Relaxed structures: Ir3Rh on amorphous SiO2

The learned potential PET-MAD made the oxide and the electrode by melting and quenching. DFT then relaxed the atoms toward forces of 0.1 eV/Å.

A periodic stack of oxide and electrode (Ir65O68Rh21Si34), relaxed in r2SCAN:
188
Lattice="10.5 0 0 0 10.5 0 0 0 25.2716" pbc="T T T"
O 8.52 2.677 0.346
Si 6.116 4.843 0.251
Si 3.363 5.97 0.467
O 2.541 4.574 0.678
O 4.98 9.699 0.709
O 4.896 5.692 0.808
O 7.557 9.881 0.798
Si 3.643 0.136 0.866
Si 10.377 7.134 0.901
O 8.755 7.248 0.91
O 0.223 5.554 0.99
O 0.456 2.865 1.175
O 2.409 9.657 1.195
O 7.298 4.979 1.339
Si 1.147 4.323 1.468
O 2.902 7.068 1.54
Si 9.46 2.362 1.627
O 3.727 1.255 2.033
Si 7.91 6.335 1.952
O 9.336 0.785 2.084
O 0.607 8.01 2.073
Si 7.873 0.031 2.249
Si 2.202 8.382 2.163
O 6.871 1.271 2.521
O 6.717 7.183 2.62
O 8.947 3.302 2.831
O 9.043 6.011 3.038
O 1.361 4.328 3.073
O 5.182 3.099 3.354
Si 4.005 1.918 3.494
O 7.615 9.47 3.465
O 2.895 8.802 3.578
Si 6.308 1.982 3.864
Si 6.864 8.08 3.964
O 2.61 2.311 4.21
O 5.064 1.011 4.417
Si 8.949 3.257 4.449
Si 1.426 3.411 4.41
Si 9.135 6.205 4.63
O 5.351 8.172 4.563
O 7.582 2.393 4.8
O 10.477 2.714 4.767
O 0.189 6.552 4.934
O 2.965 6.686 4.925
Si 3.715 8.152 4.862
O 7.957 7.316 4.958
O 8.767 4.701 5.168
O 1.797 4.47 5.58
Si 1.616 6.131 5.695
O 3.486 8.879 6.299
Rh 1.651 9.479 7.794
Ir 1.382 6.763 7.874
Ir 2.077 1.63 8.008
Ir 9.148 7.009 8.002
Ir 2.343 4.258 8.092
Ir 6.513 7.371 8.11
Ir 9.489 9.703 8.086
Ir 9.858 1.937 8.18
Ir 3.798 7.69 8.168
Ir 6.835 10.033 8.216
Rh 4.142 10.417 8.152
Ir 7.154 2.258 8.344
Ir 10.152 4.656 8.256
Ir 4.463 2.579 8.415
Ir 7.45 4.955 8.374
Ir 4.819 5.241 8.498
Ir 0.638 0.332 9.829
Ir 0.33 8.199 9.757
Ir 8.136 8.467 9.949
Ir 8.421 0.659 9.974
Ir 0.933 2.989 9.969
Ir 5.759 0.952 10.111
Ir 8.776 3.302 10.109
Rh 5.432 8.789 10.06
Ir 1.272 5.63 10.188
Ir 2.78 9.062 10.212
Rh 3.131 1.214 10.344
Ir 6.093 3.642 10.294
Ir 3.42 3.962 10.442
Rh 9.038 5.953 10.357
Ir 6.362 6.282 10.484
Ir 3.72 6.621 10.556
Ir 9.755 9.58 11.787
Rh 10.027 1.732 11.896
Ir 7.33 2.024 12.041
Ir 7.091 9.867 11.968
Ir 10.353 4.389 12.066
Rh 0.113 7.073 12.146
Ir 4.382 10.14 12.105
Ir 4.705 2.311 12.215
Rh 7.665 4.67 12.211
Ir 7.95 7.339 12.343
Ir 1.755 10.412 12.26
Ir 2.016 2.609 12.402
Rh 4.998 4.961 12.398
Rh 5.292 7.618 12.529
Ir 2.358 5.275 12.585
Ir 2.619 7.937 12.644
Rh 8.7 0.464 13.858
Ir 6.009 0.709 13.972
Rh 8.896 3.098 13.953
Ir 3.314 1.036 14.135
Ir 6.24 3.371 14.147
Ir 9.24 5.735 14.107
Rh 9.55 8.462 14.192
Ir 0.652 1.321 14.289
Ir 6.598 6.03 14.304
Ir 3.609 3.703 14.382
Ir 6.932 8.681 14.407
Ir 0.923 3.992 14.465
Ir 3.921 6.355 14.481
Ir 1.232 6.654 14.585
Rh 4.224 9.003 14.569
Rh 1.479 9.288 14.639
Ir 7.567 1.75 15.953
Ir 4.886 2.063 16.093
Ir 7.885 4.451 16.125
Ir 2.171 2.402 16.215
Ir 5.212 4.73 16.194
Ir 8.294 7.161 16.226
Ir 8.607 9.81 16.231
Ir 10.01 2.679 16.3
Ir 5.608 7.447 16.309
Ir 2.506 5.08 16.383
Ir 5.936 10.12 16.37
Ir 10.315 5.303 16.491
Ir 3.178 0.035 16.61
Ir 0.522 0.266 16.573
Ir 2.737 7.865 16.553
Ir 0.157 8.122 16.586
Rh 6.412 3.164 17.889
Rh 6.806 5.838 17.964
Rh 4.087 6.212 18.076
Rh 4.492 8.867 18.133
Rh 1.372 6.491 18.217
Rh 5.064 0.836 18.342
O 6.734 10.445 19.441
O 8.964 1.373 19.732
O 1.399 1.543 19.824
O 5.871 6.905 19.849
Si 6.025 8.8 19.953
O 4.117 2.151 20.154
O 0.987 5.596 20.325
Si 7.496 1.035 20.367
O 6.682 2.475 20.38
Si 10.379 1.655 20.46
Si 2.655 1.861 20.837
O 5.106 4.585 20.837
Si 5.263 2.987 21.016
O 10.258 3.206 21.014
O 7.384 8.492 21.023
Si 5.878 5.989 21.216
Si 0.962 4.229 21.341
O 5.255 9.456 21.332
O 2.296 3.334 21.451
O 10.439 0.503 21.572
O 7.355 5.511 21.721
Si 1.187 6.563 21.698
O 2.682 7.113 21.699
O 7.435 0.443 21.892
O 2.864 0.754 21.986
O 0.197 7.771 22.044
Si 6.699 9.478 22.146
O 5.107 6.841 22.375
O 5.031 2.575 22.568
O 0.94 5.23 22.636
Si 3.694 7.416 22.936
Si 10.309 0.328 23.155
Si 7.979 5.6 23.223
O 7.434 2.747 23.255
O 3.497 8.984 23.332
O 8.608 7.055 23.387
Si 9.861 8.03 23.43
Si 2.781 10.442 23.39
O 9.333 9.569 23.468
O 9.91 1.804 23.682
O 9.108 4.484 23.654
O 6.534 9.097 23.72
O 1.213 10.32 23.738
Si 5.985 2.407 23.871
Si 8.814 2.933 24.053
O 6.696 5.505 24.179
O 3.259 6.532 24.221
O 6.08 0.953 24.479
O 3.385 0.776 24.654
O 0.308 7.695 24.703
O 5.601 3.371 25.108
Si 6.297 9.985 25.068

A periodic stack of oxide and electrode (Ir65O68Rh21Si34), relaxed in r2SCAN:
188
Lattice="10.5 0 0 0 10.5 0 0 0 27.1124" pbc="T T T"
O 6.348 6.856 0.07
O 4.768 4.705 0.299
Si 3.015 7.843 0.436
Si 4.652 3.159 0.76
O 8.811 3.359 0.792
O 6.166 2.633 0.945
Si 10.208 4.203 0.889
Si 5.343 6.037 1.022
O 1.044 3.31 1.107
O 6.887 9.228 1.219
O 4.096 7.019 1.314
O 2.435 9.014 1.37
Si 7.628 2.623 1.641
O 8.052 1.082 1.792
O 1.851 1.01 1.918
O 3.622 3.063 2.017
Si 2.058 2.593 2.144
O 10.023 5.168 2.17
O 6.184 5.587 2.332
Si 7.652 10.117 2.328
Si 2.188 10.066 2.554
O 9.015 9.362 2.7
O 7.396 3.343 3.085
O 1.01 9.494 3.483
O 3.461 10.294 3.538
O 1.656 3.013 3.645
Si 6.872 4.801 3.57
O 6.687 10.276 3.607
Si 9.791 5.718 3.664
O 10.2 7.256 3.664
Si 10.081 8.837 3.78
O 8.216 5.566 4.089
O 4.405 6.936 4.217
O 5.704 4.675 4.718
O 0.319 5.01 4.696
O 10.136 1.237 4.801
Si 1.554 3.998 4.915
O 2.998 4.726 5.114
Si 4.379 5.543 5.102
Si 6.403 10.222 5.194
Si 3.522 10.431 5.157
O 9.594 9.195 5.287
O 5.013 0.54 5.499
Si 4.659 7.864 5.569
O 6.079 8.651 5.563
O 2.269 0.767 5.706
Si 9.323 0.201 5.832
O 3.469 8.926 5.777
O 7.71 0.347 5.945
Si 0.831 1.471 5.951
O 1.175 3.036 6.17
O 4.542 6.477 6.498
O 10.378 0.645 7.044
Ir 8.106 5.082 7.315
Rh 10.186 6.741 7.906
Ir 5.402 0.735 8.586
Ir 7.619 2.865 8.609
Ir 6.026 4.977 8.773
Ir 3.999 6.919 8.842
Ir 9.868 4.26 8.879
Rh 7.772 6.987 8.891
Ir 5.985 8.742 8.96
Ir 3.504 9.622 9.127
Ir 1.71 5.48 9.224
Ir 1.545 8.057 9.355
Ir 7.672 0.29 9.604
Ir 9.536 8.863 9.555
Rh 9.662 1.823 9.704
Ir 1.435 2.968 9.822
Rh 1.094 0.111 9.927
Ir 3.416 1.551 10.034
Ir 5.575 2.806 10.094
Ir 3.89 4.742 10.288
Ir 10.077 6.4 10.403
Ir 7.888 4.862 10.597
Ir 5.755 6.595 10.794
Ir 5.359 10.15 11.016
Rh 3.611 7.996 11.13
Rh 7.504 8.558 11.136
Ir 10.174 3.981 11.515
Ir 9.252 0.009 11.684
Rh 7.819 2.311 11.693
Rh 0.552 8.476 11.7
Ir 1.973 6.097 11.815
Rh 2.758 10.412 11.994
Rh 0.723 1.673 12.073
Ir 2.53 3.509 12.139
Rh 5.878 4.286 12.166
Ir 4.66 1.779 12.384
Ir 7.556 6.416 12.71
Ir 10.2 6.112 13.045
Ir 5.619 8.334 12.964
Ir 6.969 0.103 13.091
Rh 4.254 6.168 13.061
Ir 8.897 8.494 13.359
Ir 2.581 8.264 13.509
Ir 8.503 4.122 13.635
Ir 0.613 10.143 13.751
Ir 9.129 1.491 13.888
Ir 2.548 1.637 14.041
Ir 0.521 3.565 14.048
Ir 6.448 2.541 14.087
Ir 4.108 3.779 14.153
Rh 4.38 10.283 14.197
Ir 2.097 5.679 14.501
Ir 6.276 5.2 14.602
Ir 0.463 7.793 14.92
Ir 8.755 6.358 15.209
Ir 6.562 9.174 15.341
Ir 4.213 7.714 15.41
Ir 9.208 9.69 15.563
Ir 0.556 1.42 15.716
Ir 2.164 9.621 15.839
Rh 7.434 1.044 15.892
Ir 4.57 1.81 15.899
Ir 9.117 3.231 16.003
Ir 2.323 3.411 16.059
Rh 4.17 5.264 16.346
Ir 6.473 6.921 16.422
Ir 6.546 3.516 16.628
Ir 0.288 5.242 16.628
Ir 1.985 7.141 16.957
Ir 4.542 9.874 16.967
Ir 9.783 7.709 17.292
Rh 2.533 1.167 17.488
Ir 8.312 5.198 17.525
Ir 0.104 10.262 17.669
Ir 0.464 2.959 17.848
Ir 8.032 9.718 17.852
Ir 6.055 1.172 18.049
Ir 4.333 7.35 18.009
Ir 8.766 1.646 18.056
Rh 4.342 3.205 18.107
Rh 2.33 4.875 18.211
Ir 5.882 5.366 18.381
Rh 2.462 9.201 18.401
Ir 7.544 7.417 18.636
Rh 7.117 3.269 19.148
Rh 5.771 9.28 19.052
O 10.314 7.015 20.018
O 0.487 1.599 20.688
O 0.055 4.389 20.832
O 1.325 9.383 21.042
Si 10.041 5.873 21.217
Si 0.263 8.112 21.185
Si 10.349 2.899 21.463
O 8.772 2.634 21.618
O 9.356 8.778 21.634
Si 1.137 0.43 21.65
O 8.525 5.76 21.811
O 6.217 2.436 22.204
O 0.476 6.825 22.236
O 2.437 1.207 22.269
O 7.893 0.216 22.375
Si 7.702 1.794 22.486
O 3.306 6.559 22.466
O 6.137 6.865 22.494
Si 9.179 9.851 22.816
O 0.052 0.217 22.853
O 0.593 2.958 22.918
O 2.996 3.934 22.88
Si 7.435 6.013 22.997
Si 2.149 2.567 23.173
Si 4.699 7.015 23.238
O 6.796 4.663 23.59
Si 3.028 5.385 23.624
Si 6.336 3.145 23.712
O 4.6 8.521 23.796
O 7.685 2.263 24.071
O 8.158 6.741 24.239
O 9.004 9.204 24.259
O 4.432 5.841 24.39
O 5.067 2.856 24.628
O 2.507 2.147 24.684
O 1.825 5.443 24.707
O 4.355 0.304 25.007
Si 9.064 7.803 25.049
O 0.068 7.276 25.212
Si 4.691 9.252 25.232
Si 3.981 1.836 25.27
O 6.187 9.113 25.816
Si 0.955 6.123 25.907
O 3.659 8.551 26.25
O 8.495 8.099 26.53
O 10.477 5.048 26.64
O 3.931 2.176 26.826
O 1.888 6.802 27.041
Si 6.971 8.333 26.994

A periodic stack of oxide and electrode (Ir65O68Rh21Si34), relaxed in r2SCAN:
188
Lattice="10.5 0 0 0 10.5 0 0 0 28.0761" pbc="T T T"
O 4.409 2.164 0.145
O 7.468 9.084 0.783
Si 8.861 8.259 0.948
Si 5.996 9.627 1.133
O 2.416 0.922 1.24
Si 5.047 2.051 1.622
O 5.884 0.669 1.73
O 9.812 9.321 1.666
O 9.079 6.893 1.841
O 5.68 3.5 2.132
O 5.54 8.522 2.191
O 0.236 1.042 2.393
O 1.23 6.73 2.416
O 3.424 5.107 2.478
Si 1.819 1.365 2.707
O 3.787 2.323 2.738
Si 10.197 6.36 2.913
Si 9.783 10.368 2.864
Si 4.33 3.883 3.031
O 10.138 4.752 3.14
Si 2.599 6.334 3.203
O 8.321 0.451 3.338
O 1.427 2.827 3.393
O 3.627 7.542 3.506
Si 5.137 8.102 3.654
O 2.398 0.285 3.805
Si 0.089 3.493 4.07
O 10.398 9.663 4.178
O 9.215 2.665 4.358
O 6.138 7.008 4.357
O 9.882 7.018 4.359
O 4.553 4.152 4.591
O 5.298 9.435 4.576
Si 8.259 1.39 4.684
O 2.101 5.885 4.653
O 6.702 1.769 5.064
Si 2.678 0.264 5.404
O 3.838 1.432 5.539
O 0.662 3.902 5.547
Si 10.288 10.078 5.735
O 8.987 0.553 5.893
Si 6.521 6.853 5.945
Si 5.383 1.643 6.05
Si 1.543 5.183 5.977
Si 9.733 7.133 5.963
O 1.196 0.339 6.108
Si 4.534 4.418 6.188
O 8.126 6.779 6.215
Si 5.024 9.396 6.189
O 3.385 9.473 6.176
O 5.707 5.527 6.465
O 10.042 8.655 6.49
O 0.428 6.201 6.638
O 3.002 4.764 6.698
O 5.8 8.094 6.723
O 5.228 3.067 6.834
O 5.661 0.248 6.883
Rh 7.095 4.268 8.098
Rh 9.245 5.314 8.98
Rh 3.154 9.006 9.133
Rh 0.255 9.27 9.2
Rh 2.933 3.188 9.31
Rh 5.605 10.251 9.301
Ir 1.953 0.748 9.37
Rh 4.342 5.613 9.412
Ir 8.204 9.925 9.766
Ir 8.369 3.043 9.926
Ir 6.971 5.989 10.004
Ir 8.964 7.567 10.049
Ir 5.402 7.887 10.121
Ir 10.101 1.198 10.157
Ir 5.787 3.55 10.181
Ir 0.299 3.813 10.274
Ir 0.772 6.486 10.414
Ir 4.207 1.485 10.688
Ir 6.839 1.277 11.026
Ir 2.624 4.797 11.175
Ir 3.133 7.339 11.227
Ir 2.6 9.868 11.425
Ir 1.848 2.164 11.537
Ir 0.281 8.713 11.654
Ir 5.2 9.846 11.771
Ir 5.086 5.493 11.886
Ir 7.291 8.253 11.894
Rh 7.537 4.387 12.137
Ir 8.915 10.45 12.173
Rh 9.298 2.54 12.44
Rh 9.466 6.485 12.369
Ir 5.271 2.934 12.624
Ir 0.648 4.405 12.736
Ir 0.894 0.365 13.295
Ir 3.568 0.81 13.325
Rh 4.873 7.868 13.415
Rh 3.014 5.995 13.463
Ir 6.589 0.579 13.584
Ir 2.046 8.427 13.568
Ir 2.88 3.381 13.697
Ir 7.082 6.352 13.699
Ir 9.799 8.722 14.037
Ir 7.262 2.928 14.311
Ir 9.078 4.689 14.411
Ir 5.126 4.733 14.537
Ir 0.572 6.368 14.519
Ir 7.249 8.815 14.547
Rh 9.088 0.852 14.642
Ir 0.463 2.671 14.624
Ir 4.989 2.069 15.147
Rh 4.912 9.881 15.231
Ir 2.337 10.304 15.433
Ir 8.775 6.98 15.739
Rh 3.315 7.641 15.716
Rh 2.488 5.032 15.788
Ir 5.806 7.128 15.809
Ir 2.569 2.338 16.054
Ir 0.821 8.383 16.171
Ir 7.105 4.851 16.32
Ir 6.891 0.75 16.378
Ir 8.958 2.905 16.376
Ir 8.923 9.525 16.546
Ir 0.344 1.038 16.686
Ir 0.064 5.029 16.691
Rh 4.598 3.875 16.934
Ir 4.297 0.882 17.518
Ir 5.741 9.188 17.723
Ir 1.971 6.7 17.827
Ir 2.82 9.247 17.808
Ir 4.513 7.04 18.044
Ir 7.237 7.02 17.95
Ir 6.841 2.83 18.12
Ir 2.312 3.79 18.112
Ir 9.848 7.18 18.169
Ir 8.728 1.01 18.273
Ir 10.429 2.848 18.586
Ir 8.561 4.719 18.564
Ir 0.259 9.639 18.567
Rh 2.037 1.116 18.71
Ir 5.936 5.053 18.84
Rh 8.185 9.09 18.98
Ir 6.289 0.65 19.208
Ir 4.469 2.833 19.292
Ir 0.554 5.184 19.324
Rh 3.466 5.332 19.661
Rh 1.706 3.156 20.459
Si 10.188 9.719 20.804
O 6.576 0.434 21.125
O 8.667 9.135 21.306
O 10.13 0.74 21.443
O 6.154 8.341 21.444
O 0.801 8.974 21.763
Si 7.165 9.595 21.788
O 4.541 6.234 22.072
O 3.548 8.691 22.142
O 1.971 6.656 22.191
Si 4.927 7.82 22.331
Si 2 8.259 22.51
O 0.58 2.836 22.568
O 2.757 4.23 22.835
Si 10.416 1.364 22.864
Si 3.177 5.795 22.855
O 7.151 9.788 23.417
Si 1.381 3.81 23.596
O 0.861 0.501 23.921
O 5.426 7.906 23.882
O 9.17 1.354 23.954
O 0.505 5.106 24.014
O 1.844 8.371 24.139
O 3.341 6.241 24.419
Si 6.341 9.032 24.593
Si 10.137 0.531 25.035
O 1.709 3.012 24.951
Si 2.537 7.4 25.241
O 9.456 6.747 25.31
O 5.316 9.992 25.422
Si 0.183 5.699 25.503
O 9.709 9.555 25.515
O 7.396 8.363 25.634
Si 8.967 8.165 25.959
O 1.414 6.588 26.092
O 3.439 8.286 26.245
O 10.422 1.563 26.27
Si 0.833 2.922 26.317
O 0.013 4.343 26.438
Si 4.21 9.676 26.566
O 3.128 0.384 26.774
O 1.91 2.708 27.496
O 9.291 7.934 27.522
Si 2.933 1.527 27.912
O 5.011 9.526 27.957
